Relaxed structures from a DFT study of one Cl2 molecule on free-standing graphene with a ten-atom hole (two fused rings) whose 8 rim atoms each carry one H

They can include metastable forms, forms that only their symmetry keeps from distorting, and reference structures, such as a clean host or a free molecule. Many lattices were held, and may come from another functional. Learned potentials proposed many of the starting structures, and made any amorphous part.

A sheet (86 C, 2 Cl and 8 H atoms), relaxed in r2SCAN+rVV10:
96
Lattice="14.7362 8.508 0 -14.7362 8.508 0 0 0 14" pbc="T T F"
H -0.99 1.961 5.096
H 12.568 8.382 5.246
C -1.877 2.499 5.405
C 11.622 8.887 5.397
C 11.648 10.286 5.472
H 0.634 2.872 5.642
C -1.833 3.883 5.595
C 10.457 8.163 5.582
C -4.304 2.485 5.668
C 0.633 3.949 5.692
C -3.055 4.6 5.733
C -0.585 4.611 5.666
C 10.454 6.714 5.687
C 9.219 8.861 5.707
C 9.216 10.276 5.74
C -4.287 3.896 5.753
C 1.85 4.614 5.816
C -3.054 6.018 5.819
C -0.597 6.028 5.775
C 1.858 6.03 5.85
C 9.219 6.016 5.768
C -1.826 6.734 5.822
C 0.629 6.734 5.841
C 7.993 6.727 5.791
C 7.996 8.151 5.788
C -5.514 13.11 5.844
C -3.102 14.504 5.765
H -2.171 15.048 5.752
C -6.737 3.892 5.906
C 3.096 3.892 5.915
C 5.541 3.894 5.94
C -5.512 4.604 5.865
C 4.317 4.606 5.91
C 6.772 4.602 5.892
C -5.508 6.017 5.916
C 4.315 6.029 5.887
C 6.772 6.023 5.85
C -4.278 6.724 5.888
C 3.089 6.737 5.894
C 5.541 6.734 5.875
C -4.282 8.144 5.92
C -1.827 8.145 5.888
C 0.628 8.154 5.911
C 3.089 8.153 5.932
C 5.542 8.15 5.892
C -3.058 8.854 5.914
C -0.597 8.855 5.926
C 4.314 8.86 5.941
C 6.772 8.857 5.862
C -5.512 10.269 5.943
C -3.06 10.27 5.93
C 6.77 10.276 5.9
C -4.287 10.977 5.922
C 7.991 10.985 5.854
C -6.745 12.401 5.897
C -4.288 12.399 5.879
C -3.068 13.114 5.876
C 3.127 2.504 6.027
C -7.961 4.599 5.999
C -7.954 6.016 6.035
C -6.734 6.725 5.987
C -6.74 8.145 5.996
C -7.966 8.851 6.039
C -5.511 8.853 5.955
C 1.858 8.863 5.958
C -7.965 10.275 6.005
C -0.599 10.276 5.984
C 1.858 10.274 6.026
C 4.313 10.279 5.992
C -9.194 10.987 6.009
C -6.744 10.979 5.95
C -1.829 10.98 5.963
C 0.627 10.982 6.047
C 5.545 10.983 5.98
C -1.821 12.395 5.977
C 5.551 12.395 6.034
H 2.19 1.969 6.084
C -9.181 6.725 6.112
C -9.19 8.141 6.109
C -10.43 10.29 6.081
C 3.089 10.987 6.051
C 0.614 12.401 6.123
C 3.093 12.404 6.125
C -0.602 13.061 6.082
C 4.324 13.103 6.118
H -0.603 14.139 6.129
C -10.396 6.007 6.17
C -10.434 8.84 6.17
C 1.866 13.131 6.199
C -11.622 6.715 6.272
C -11.607 8.118 6.286
C 1.908 14.51 6.307
H -12.564 8.617 6.377
H 0.999 15.092 6.404
Cl -0.625 1.239 7.506
Cl -14.305 8.626 8.904

A sheet (86 C, 2 Cl and 8 H atoms), relaxed in r2SCAN+rVV10:
96
Lattice="14.7362 8.508 0 -14.7362 8.508 0 0 0 14" pbc="T T F"
Cl 14.505 8.475 5.337
H 2.171 1.951 6.035
C -11.625 8.111 6.048
H -12.6 8.582 5.956
H 0.999 15.118 6.001
C 3.102 2.496 6.1
C -10.446 8.837 6.104
C -10.446 10.287 6.114
H -0.601 14.164 6.129
C 1.899 14.514 6.084
C 3.111 15.218 6.097
C 3.071 3.886 6.173
C 5.519 3.896 6.21
C 1.82 4.609 6.239
C 4.294 4.605 6.212
C -10.401 6.005 6.182
C -9.19 6.726 6.213
C -9.203 8.143 6.177
C -7.979 8.858 6.215
C -7.983 10.279 6.208
C 1.847 10.28 6.249
C -9.213 10.988 6.176
C -6.759 10.989 6.247
C 0.617 10.992 6.235
C 0.607 12.41 6.186
C 3.087 12.403 6.213
C -0.608 13.084 6.192
C 1.863 13.131 6.155
C 4.321 13.102 6.232
H 0.583 2.861 6.282
C 0.602 3.941 6.311
C -7.968 4.603 6.339
C 6.749 4.607 6.264
C -7.964 6.02 6.289
C 1.835 6.028 6.266
C 4.293 6.025 6.255
C 6.746 6.021 6.312
C -6.745 6.736 6.311
C 0.61 6.738 6.303
C 3.067 6.736 6.26
C 5.519 6.731 6.298
C 5.525 8.149 6.328
C -6.752 8.156 6.27
C -4.297 8.162 6.324
C -1.841 8.161 6.328
C 0.612 8.159 6.286
C 3.071 8.152 6.274
H 12.547 8.474 6.338
C -5.525 8.868 6.287
C -3.07 8.873 6.317
C -0.612 8.867 6.294
C 1.843 8.866 6.268
C 4.3 8.858 6.299
C -5.526 10.284 6.271
C -3.07 10.289 6.296
C -0.612 10.287 6.266
C 4.304 10.276 6.295
C -4.301 10.996 6.287
C -1.838 10.997 6.278
C 3.081 10.987 6.252
C 5.538 10.979 6.335
C -6.763 12.407 6.273
C -4.305 12.414 6.311
C -1.824 12.416 6.265
C 5.544 12.396 6.306
C -5.534 13.119 6.322
C -3.079 13.14 6.333
C -6.745 3.9 6.424
C -5.526 4.616 6.442
C -0.611 4.615 6.406
C -5.522 6.032 6.374
C -3.07 6.037 6.407
C -0.617 6.035 6.362
C 9.195 6.023 6.392
C -4.294 6.743 6.369
C -1.843 6.746 6.372
C 7.973 6.731 6.384
C 7.979 8.145 6.437
C 6.756 8.854 6.391
C 6.759 10.272 6.403
C -3.109 14.52 6.45
C -4.302 3.912 6.523
C -1.855 3.899 6.531
C -3.073 4.617 6.489
C 10.424 6.732 6.494
C 7.991 10.985 6.471
H -2.18 15.073 6.498
C -4.309 2.5 6.62
C 10.415 8.142 6.637
C 9.213 8.85 6.556
C 9.206 10.286 6.572
C -3.084 1.822 6.744
C -1.893 2.507 6.697
H -0.986 1.921 6.768
C 11.686 8.857 6.913
Cl 12.144 8.486 8.663

A sheet (86 C, 2 Cl and 8 H atoms), relaxed in r2SCAN+rVV10:
96
Lattice="14.7362 8.508 0 -14.7362 8.508 0 0 0 14" pbc="T T F"
H -12.545 8.619 5.071
H 0.974 15.065 5.222
C -11.634 8.119 5.374
C 1.884 14.496 5.367
C 3.083 15.215 5.437
C 1.839 13.123 5.545
H 2.171 1.97 5.612
C -10.459 8.847 5.561
C -10.451 10.293 5.633
C 0.587 12.396 5.647
C 4.303 14.516 5.628
C 3.104 2.508 5.662
C -9.219 6.728 5.713
C -9.225 8.147 5.694
C -9.217 10.99 5.739
C 0.599 10.978 5.731
C 3.063 12.401 5.667
C -0.627 13.059 5.717
C 4.29 13.104 5.699
H -0.622 14.137 5.698
C 3.07 3.894 5.789
C 5.516 3.897 5.806
C 4.292 4.609 5.819
C -7.994 6.021 5.823
C -6.775 8.15 5.846
C 3.06 8.151 5.844
C -7.999 8.856 5.778
C 1.829 8.86 5.818
C -7.993 10.279 5.782
C -0.628 10.273 5.806
C 1.829 10.271 5.756
C 4.283 10.279 5.825
C -6.77 10.983 5.846
C -1.857 10.978 5.837
C 3.059 10.984 5.751
C -1.846 12.394 5.829
C 5.516 12.398 5.814
C 1.822 4.611 5.89
C 6.747 4.605 5.874
C -5.545 6.024 5.947
C 1.83 6.027 5.883
C 4.289 6.03 5.863
C 6.746 6.026 5.922
C -6.772 6.731 5.874
C 0.6 6.73 5.912
C 3.062 6.736 5.858
C 5.515 6.736 5.898
C -4.315 8.147 5.915
C -1.857 8.143 5.914
C 0.598 8.151 5.861
C 5.514 8.152 5.905
C -5.543 8.856 5.878
C -3.088 8.854 5.903
C -0.627 8.852 5.862
C 4.286 8.859 5.858
C -5.54 10.272 5.871
C -3.088 10.27 5.879
C 6.738 10.279 5.94
C -4.314 10.977 5.886
C 5.512 10.986 5.86
C -6.77 12.404 5.885
C -4.314 12.399 5.918
C -5.539 13.112 5.941
C -3.093 13.113 5.928
C 6.738 13.112 5.865
C 0.605 3.943 6.007
C -5.551 4.612 5.996
C -3.089 6.02 6.004
C -0.626 6.024 5.981
C 9.195 6.019 6.006
C -4.313 6.728 5.957
C -1.857 6.731 5.973
C 7.967 6.73 5.988
C 7.969 8.155 6.011
C 6.744 8.859 5.954
C 7.957 10.989 5.994
C 7.962 12.406 5.959
C -3.126 14.503 6.032
H 0.61 2.865 6.067
C -4.323 3.904 6.077
C -1.864 3.877 6.145
C -3.092 4.603 6.077
C -0.611 4.605 6.057
C 10.431 6.716 6.08
C 9.193 8.866 6.086
C 9.184 10.281 6.08
C 10.398 11 6.135
H -2.192 15.042 6.073
C 10.437 8.167 6.161
C 11.624 10.294 6.243
C -1.905 2.499 6.263
C 11.609 8.891 6.278
H -0.994 1.92 6.36
H 12.566 8.394 6.381
Cl -13.29 8.589 7.508
Cl -0.018 0.466 8.929

A sheet (86 C and 8 H atoms), relaxed in r2SCAN+rVV10:
94
Lattice="14.7362 8.508 0 -14.7362 8.508 0 0 0 14" pbc="T T F"
H -0.96 1.913 6.731
H 12.6 8.386 6.735
C -3.077 1.781 6.812
C -1.873 2.494 6.792
C 11.642 8.887 6.793
C -4.305 2.489 6.879
H 0.631 2.873 6.912
C -4.29 3.9 6.911
C -1.834 3.875 6.86
C 0.632 3.951 6.928
C -3.061 4.601 6.904
C -0.584 4.608 6.902
C -3.058 6.018 6.943
C -0.597 6.027 6.94
C 9.221 6.017 6.945
C 10.456 6.714 6.907
C 7.998 8.154 6.945
C 10.467 8.165 6.863
C 9.223 8.864 6.906
C 9.216 10.279 6.912
C -3.104 14.499 6.935
H -2.171 15.038 6.917
C -6.741 3.896 6.981
C 3.1 3.898 7.024
C 5.543 3.897 7.033
C -7.966 4.602 7.029
C -5.518 4.609 6.96
C 1.852 4.617 6.978
C 4.32 4.611 7.02
C 6.774 4.604 7.007
C -5.513 6.02 6.985
C 1.86 6.032 6.984
C 4.317 6.032 7.003
C 6.774 6.026 6.984
C -6.74 6.728 7.025
C -4.282 6.725 6.974
C -1.828 6.732 6.951
C 0.63 6.734 6.974
C 3.092 6.739 7.002
C 5.543 6.737 6.993
C 7.995 6.729 6.954
C -6.744 8.147 7.036
C -4.285 8.145 6.994
C -1.828 8.143 6.982
C 0.628 8.154 7.002
C 3.09 8.155 7.014
C 5.543 8.153 6.994
C -5.514 8.853 7.016
C -3.06 8.852 6.994
C -0.598 8.853 7.004
C 1.858 8.863 7.024
C 4.315 8.862 7.014
C 6.774 8.859 6.974
C -5.514 10.269 7.017
C -3.062 10.267 7.006
C -0.6 10.273 7.033
C 4.312 10.281 7.035
C 6.769 10.278 6.985
C -6.745 10.98 7.028
C -4.288 10.974 7.006
C -1.831 10.975 7.023
C 5.542 10.986 7.025
C 7.989 10.987 6.96
C -6.745 12.402 7.006
C -4.29 12.395 6.99
C -1.823 12.389 7.03
C -5.514 13.109 6.979
C -3.071 13.108 6.985
H 2.2 1.968 7.087
C 3.133 2.507 7.073
C -10.402 6.01 7.131
C -7.959 6.019 7.051
C -9.187 6.727 7.099
C -9.194 8.142 7.104
C -10.438 8.842 7.146
C -7.969 8.852 7.067
C -10.427 10.292 7.103
C -7.966 10.277 7.058
C 1.857 10.274 7.056
C -9.191 10.989 7.067
C 0.627 10.979 7.066
C 3.087 10.988 7.065
C 0.613 12.398 7.105
C 3.09 12.405 7.104
C 5.547 12.397 7.051
C -0.603 13.055 7.081
C 1.863 13.132 7.147
C 4.319 13.106 7.099
H -0.603 14.133 7.101
C -11.63 6.718 7.195
C -11.613 8.12 7.213
C 1.902 14.512 7.213
H -12.572 8.62 7.269
H 0.989 15.093 7.268
